Relaxed crystal structures

NaCu2H3S2O10 (C2/m), relaxed in r2SCAN:
{"group": "C2/m", "cell": {"a": 8.823, "b": 6.148, "c": 7.557, "beta": 119.63}, "sites": [["Na", "2a", 0, 0, 0], ["Cu", "4f", 0.25, 0.25, 0.5], ["H", "2c", 0, 0, 0.5], ["H", "4i", 0.208, 0, 0.7226], ["S", "4i", 0.4102, 0, 0.1961], ["O", "4i", 0.1557, 0, 0.5732], ["O", "4i", 0.2871, 0, 0.9788], ["O", "4i", 0.3129, 0, 0.3092], ["O", "8j", 0.023, 0.301, 0.2505]]}

NaCuMoO4(OH) (Pnma), relaxed in r2SCAN:
{"group": "Pnma", "cell": {"a": 7.71, "b": 5.938, "c": 9.472}, "sites": [["Na", "4c", 0.6279, 0.75, 0.8058], ["Cu", "4a", 0, 0, 0], ["Mo", "4c", 0.3686, 0.25, 0.8381], ["O", "4c", 0.1712, 0.25, 0.9445], ["O", "4c", 0.5439, 0.25, 0.9557], ["O", "8d", 0.379, 0.491, 0.7308], ["O", "4c", 0.8661, 0.25, 0.0612], ["H", "4c", 0.75, 0.25, 0.0189]]}

NaCu2AuO4 (P42/mmc), relaxed in r2SCAN:
{"group": "P4_2/mmc", "cell": {"a": 5.558, "c": 5.636}, "sites": [["Na", "2c", 0, 0.5, 0], ["Au", "2e", 0, 0, 0.25], ["Cu", "4k", 0.2491, 0.5, 0.5], ["O", "8n", 0.2574, 0.2574, 0.25]]}

Na3CuMn2Te4 (Cm), relaxed in r2SCAN:
{"group": "Cm", "cell": {"a": 8.876, "b": 8.719, "c": 8.487, "beta": 120.71}, "sites": [["Cu", "2a", 0, 0, 0], ["Mn", "4b", 0.2622, 0.264, 0], ["Te", "2a", 0.3561, 0, 0.2117], ["Te", "2a", 0.8898, 0, 0.2482], ["Te", "4b", 0.9098, 0.2473, 0.7877], ["Na", "4b", 0.1851, 0.259, 0.3575], ["Na", "2a", 0.1147, 0, 0.6861]]}

NaCuFe2S4 (Cm), relaxed in r2SCAN:
{"group": "Cm", "cell": {"a": 7.444, "b": 7.52, "c": 6.59, "beta": 107.12}, "sites": [["Cu", "2a", 0, 0, 0], ["Fe", "4b", 0.252, 0.2471, 0.0033], ["S", "2a", 0.3058, 0, 0.2063], ["S", "2a", 0.798, 0, 0.1999], ["S", "4b", 0.9465, 0.2515, 0.7942], ["Na", "2a", 0.645, 0, 0.5487]]}

NaCuFe2Se4 (Cm), relaxed in r2SCAN:
{"group": "Cm", "cell": {"a": 7.743, "b": 7.778, "c": 6.926, "beta": 107.62}, "sites": [["Cu", "2a", 0, 0, 0], ["Fe", "4b", 0.2525, 0.247, 0.0059], ["Se", "2a", 0.3091, 0, 0.218], ["Se", "2a", 0.8046, 0, 0.2113], ["Se", "4b", 0.9429, 0.2552, 0.7896], ["Na", "2a", 0.653, 0, 0.5598]]}

NaCuFe2Se4 (Cm), relaxed in r2SCAN:
{"group": "Cm", "cell": {"a": 7.703, "b": 7.79, "c": 8.898, "beta": 132.5}, "sites": [["Cu", "2a", 0, 0, 0], ["Fe", "4b", 0.2536, 0.2471, 0.0031], ["Se", "2a", 0.4255, 0, 0.2159], ["Se", "2a", 0.9058, 0, 0.2108], ["Se", "4b", 0.8328, 0.2546, 0.7854], ["Na", "2a", 0.4213, 0, 0.5479]]}

NaCuFe2Se3S (Cm), relaxed in r2SCAN:
{"group": "Cm", "cell": {"a": 7.725, "b": 7.67, "c": 6.923, "beta": 110.86}, "sites": [["Cu", "2a", 0, 0, 0], ["Fe", "4b", 0.2535, 0.2449, 0.005], ["S", "2a", 0.3086, 0, 0.1951], ["Se", "2a", 0.8199, 0, 0.2199], ["Se", "4b", 0.9318, 0.2584, 0.7838], ["Na", "2a", 0.6363, 0, 0.5416]]}

NaCuFe2Se3S (Cm), relaxed in r2SCAN:
{"group": "Cm", "cell": {"a": 7.672, "b": 7.69, "c": 8.696, "beta": 131.75}, "sites": [["Cu", "2a", 0, 0, 0], ["Fe", "4b", 0.2563, 0.2441, 0.0044], ["S", "2a", 0.398, 0, 0.1949], ["Se", "2a", 0.908, 0, 0.2174], ["Se", "4b", 0.8378, 0.2571, 0.7824], ["Na", "2a", 0.4279, 0, 0.5379]]}

NaCuFe2Se3S (P1), relaxed in r2SCAN:
{"group": "P1", "cell": {"a": 5.41, "b": 5.44, "c": 6.718, "alpha": 79.73, "beta": 80.72, "gamma": 91.25}, "sites": [["Cu", "1a", 0, 0, 0], ["Fe", "1a", 0.0099, 0.5003, 0.003], ["Fe", "1a", 0.4952, -0.0024, 0.0023], ["Se", "1a", 0.2167, 0.209, 0.2191], ["Se", "1a", 0.6957, 0.689, 0.2136], ["Se", "1a", 0.7917, 0.3029, 0.7819], ["S", "1a", 0.2886, 0.7959, 0.8057], ["Na", "1a", 0.8794, 0.8691, 0.554]]}

NaCuFe2Te3S (Cm), relaxed in r2SCAN:
{"group": "Cm", "cell": {"a": 8.095, "b": 7.987, "c": 9.021, "beta": 130.28}, "sites": [["Cu", "2a", 0, 0, 0], ["Fe", "4b", 0.2556, 0.2387, 0.0005], ["S", "2a", 0.3692, 0, 0.1707], ["Te", "2a", 0.907, 0, 0.2266], ["Te", "4b", 0.8368, 0.2598, 0.7675], ["Na", "2a", 0.4307, 0, 0.5146]]}
